Relaxed structures: Im-3m Nb(110) on Pmc21 AlInN2(010) [wurtzite (10-10)]

9 cells of Nb(110) on 4 of AlInN2(010), with [1-13] along [001]; the film is strained by +4.6% and −2.3% in the plane and −1.7% along its normal. The learned potential PET-MAD placed the film on the substrate, for up to three pairs of terminations. DFT then relaxed up to 6 Å on each side of the interface, with the rest of the substrate held and the rest of the film rigid, and the same atoms of each slab alone.

The interface (Al32In32N64Nb45), relaxed in r2SCAN+rVV10:
173
Lattice="0 5.3682 0 -13.1522 0 0 0 0 46.08" pbc="T T F"
N -9.864 3.134 6.88
N -6.577 3.134 6.88
N -3.288 3.134 6.88
N 0 3.134 6.88
In -9.866 5.17 7.038
In -6.578 5.17 7.038
In -3.29 5.17 7.038
In -0.002 5.17 7.038
Al -11.508 2.661 7.663
Al -8.22 2.661 7.663
Al -4.932 2.661 7.663
Al -1.644 2.661 7.663
N -11.51 0.783 7.902
N -8.222 0.783 7.902
N -4.934 0.783 7.902
N -1.646 0.783 7.902
N -11.509 3.475 9.428
N -8.221 3.475 9.428
N -4.933 3.475 9.428
N -1.645 3.475 9.428
Al -11.508 5.346 9.643
Al -8.22 5.346 9.643
Al -4.932 5.346 9.643
Al -1.644 5.346 9.643
N -9.865 0.509 10.458
N -6.577 0.509 10.458
N -3.289 0.509 10.458
N -0.001 0.509 10.458
In -9.865 2.694 10.522
In -6.577 2.694 10.522
In -3.289 2.694 10.522
In -0.001 2.694 10.522
N -9.864 3.183 12.633
N -6.576 3.183 12.633
N -3.288 3.183 12.633
N 0 3.183 12.633
In -9.864 5.364 12.553
In -6.576 5.364 12.553
In -3.288 5.364 12.553
In 0 5.364 12.553
Al -11.508 2.673 13.496
Al -8.22 2.673 13.496
Al -4.932 2.673 13.496
Al -1.644 2.673 13.496
N -11.508 0.796 13.649
N -8.22 0.796 13.649
N -4.932 0.796 13.649
N -1.644 0.796 13.649
N -11.508 3.481 15.192
N -8.22 3.481 15.192
N -4.932 3.481 15.192
N -1.644 3.481 15.192
Al -11.508 5.357 15.345
Al -8.22 5.357 15.345
Al -4.932 5.357 15.345
Al -1.644 5.357 15.345
N -9.864 0.499 16.208
N -6.576 0.499 16.208
N -3.288 0.499 16.208
N 0 0.499 16.208
In -9.864 2.68 16.288
In -6.576 2.68 16.288
In -3.288 2.68 16.288
In 0 2.68 16.288
In -9.864 5.364 18.315
In -6.576 5.364 18.315
In -3.288 5.364 18.315
In 0 5.364 18.315
N -9.864 3.183 18.395
N -6.576 3.183 18.395
N -3.288 3.183 18.395
N 0 3.183 18.395
Al -11.508 2.673 19.258
Al -8.22 2.673 19.258
Al -4.932 2.673 19.258
Al -1.644 2.673 19.258
N -11.508 0.796 19.411
N -8.22 0.796 19.411
N -4.932 0.796 19.411
N -1.644 0.796 19.411
N -11.508 3.481 20.955
N -8.22 3.481 20.955
N -4.932 3.481 20.955
N -1.644 3.481 20.955
Al -11.508 5.357 21.107
Al -8.22 5.357 21.107
Al -4.932 5.357 21.107
Al -1.644 5.357 21.107
N -9.864 0.499 21.971
N -6.576 0.499 21.971
N -3.288 0.499 21.971
N 0 0.499 21.971
In -9.864 2.68 22.05
In -6.576 2.68 22.05
In -3.288 2.68 22.05
In 0 2.68 22.05
In -13.144 0.006 24.092
In -9.888 0.011 24.094
N -9.872 3.197 24.142
N -6.577 3.185 24.13
N -3.283 3.18 24.137
N 0.001 3.193 24.148
In -6.582 5.361 24.07
In -3.264 5.359 24.082
Al -11.507 2.697 25.017
Al -8.22 2.687 24.988
Al -4.935 2.663 24.979
Al -1.646 2.678 25.003
N -11.525 0.825 25.233
N -8.226 0.816 25.162
N -4.924 0.792 25.152
N -1.628 0.806 25.215
N -8.206 3.537 26.64
N -4.949 3.491 26.632
N -11.503 3.547 26.683
N -1.673 3.512 26.666
Al -4.933 5.357 26.839
Al -8.213 0.03 26.859
Al -1.63 0.019 26.925
Al -11.522 0.043 26.953
N -6.564 0.499 27.735
N -3.306 0.431 27.789
N -9.835 0.56 27.804
In -0.034 2.834 27.827
In -9.833 2.876 27.849
In -3.348 2.833 27.872
In -6.58 2.857 27.868
N -13.151 0.463 27.987
Nb -6.532 0.443 29.734
Nb -3.508 0.131 29.782
Nb -9.52 0.749 29.813
Nb -0.618 4.757 30.019
Nb -12.353 1.494 30.12
Nb -8.055 3.352 30.328
Nb -10.986 3.872 30.309
Nb -2.03 2.398 30.371
Nb -5.021 3.002 30.35
Nb -11.618 0.087 32.446
Nb -1.381 0.772 32.43
Nb -4.317 1.406 32.413
Nb -7.238 1.925 32.414
Nb -10.17 2.457 32.442
Nb -2.85 3.777 32.448
Nb -5.81 4.335 32.434
Nb -8.716 4.844 32.434
Nb -13.067 3.119 32.46
Nb -6.505 0.428 34.713
Nb -9.428 1.025 34.713
Nb -12.351 1.621 34.713
Nb -2.121 2.218 34.713
Nb -5.044 2.814 34.713
Nb -7.967 3.411 34.713
Nb -10.89 4.007 34.713
Nb -0.66 4.604 34.713
Nb -3.583 5.2 34.713
Nb -11.617 0.13 37.024
Nb -1.387 0.727 37.024
Nb -4.31 1.323 37.024
Nb -7.233 1.919 37.024
Nb -10.155 2.516 37.024
Nb -13.078 3.112 37.024
Nb -2.849 3.709 37.024
Nb -5.771 4.305 37.024
Nb -8.694 4.902 37.024
Nb -6.501 0.425 39.215
Nb -9.423 1.021 39.215
Nb -12.346 1.618 39.215
Nb -2.116 2.214 39.215
Nb -5.039 2.811 39.215
Nb -7.962 3.407 39.215
Nb -10.885 4.004 39.215
Nb -0.655 4.6 39.215
Nb -3.578 5.197 39.215

The strained slab of Im-3m Nb(110) alone (Nb45), relaxed in r2SCAN+rVV10:
45
Lattice="0 5.3682 0 -13.1522 0 0 0 0 22.4" pbc="T T F"
Nb -6.513 0.429 6.699
Nb -9.436 1.025 6.699
Nb -12.359 1.621 6.699
Nb -2.13 2.218 6.699
Nb -5.052 2.814 6.699
Nb -7.975 3.411 6.699
Nb -10.898 4.007 6.699
Nb -0.668 4.604 6.699
Nb -3.591 5.2 6.699
Nb -11.63 0.133 8.89
Nb -1.4 0.73 8.89
Nb -4.323 1.326 8.89
Nb -7.246 1.923 8.89
Nb -10.168 2.519 8.89
Nb -13.091 3.115 8.89
Nb -2.861 3.712 8.89
Nb -5.784 4.308 8.89
Nb -8.707 4.905 8.89
Nb -6.518 0.431 11.198
Nb -9.44 1.028 11.198
Nb -12.363 1.624 11.198
Nb -2.134 2.22 11.198
Nb -5.056 2.817 11.198
Nb -7.979 3.413 11.198
Nb -10.902 4.01 11.198
Nb -0.672 4.606 11.198
Nb -3.595 5.203 11.198
Nb -11.629 0.133 13.509
Nb -1.399 0.729 13.509
Nb -4.322 1.326 13.509
Nb -7.245 1.922 13.509
Nb -10.168 2.519 13.509
Nb -13.09 3.115 13.509
Nb -2.861 3.712 13.509
Nb -5.784 4.308 13.509
Nb -8.706 4.904 13.509
Nb -6.513 0.428 15.701
Nb -9.435 1.024 15.701
Nb -12.358 1.621 15.701
Nb -2.129 2.217 15.701
Nb -5.051 2.813 15.701
Nb -7.974 3.41 15.701
Nb -10.897 4.006 15.701
Nb -0.667 4.603 15.701
Nb -3.59 5.199 15.701
